Relaxed structures: Mg2PtSn

In Mg2PtSn, every Mg atom was replaced by Ca, Zn or Cd. Each began in the structure of Mg2PtSn, and the atoms and the lattice relaxed within its symmetry.

Mg2PtSn (Cmc21), relaxed in PBEsol (VASP):
{"group": "Cmc2_1", "cell": {"a": 4.176, "b": 9.401, "c": 8.071}, "sites": [["Mg", "4a", 0, 0.0608, 0.9998], ["Mg", "4a", 0, 0.3501, 0.8014], ["Pt", "4a", 0, 0.2314, 0.4913], ["Sn", "4a", 0, 0.3578, 0.1881]]}

Ca2PtSn (Cmc21), relaxed in PBEsol (VASP):
{"group": "Cmc2_1", "cell": {"a": 4.619, "b": 10.212, "c": 8.289}, "sites": [["Ca", "4a", 0, 0.0562, 0.9997], ["Ca", "4a", 0, 0.348, 0.8033], ["Pt", "4a", 0, 0.2351, 0.4895], ["Sn", "4a", 0, 0.348, 0.1881]]}

Zn2PtSn (Cmc21), relaxed in PBEsol (VASP):
{"group": "Cmc2_1", "cell": {"a": 3.802, "b": 8.918, "c": 8.312}, "sites": [["Pt", "4a", 0, 0.2316, 0.4952], ["Sn", "4a", 0, 0.3666, 0.1979], ["Zn", "4a", 0, 0.0587, 0.9891], ["Zn", "4a", 0, 0.3526, 0.7985]]}

Cd2PtSn (Cmc21), relaxed in PBEsol (VASP):
{"group": "Cmc2_1", "cell": {"a": 3.913, "b": 9.781, "c": 8.546}, "sites": [["Cd", "4a", 0, 0.0561, 0.995], ["Cd", "4a", 0, 0.3762, 0.7935], ["Pt", "4a", 0, 0.2312, 0.4956], ["Sn", "4a", 0, 0.3441, 0.1966]]}

Cd2PtSn (Cmc21), held on the lattice of Mg2PtSn, relaxed in r2SCAN (VASP):
{"group": "Cmc2_1", "cell": {"a": 4.231, "b": 9.325, "c": 8.091}, "sites": [["Cd", "4a", 0, 0.0634, 0.9919], ["Cd", "4a", 0, 0.373, 0.8006], ["Pt", "4a", 0, 0.2281, 0.4976], ["Sn", "4a", 0, 0.3425, 0.1904]]}

Cd2PtSn (Cmc21), held on the lattice of Mg2PtSn, relaxed in PBEsol (VASP):
{"group": "Cmc2_1", "cell": {"a": 4.176, "b": 9.401, "c": 8.071}, "sites": [["Cd", "4a", 0, 0.062, 0.9929], ["Cd", "4a", 0, 0.3723, 0.7997], ["Pt", "4a", 0, 0.2291, 0.4972], ["Sn", "4a", 0, 0.3452, 0.1908]]}
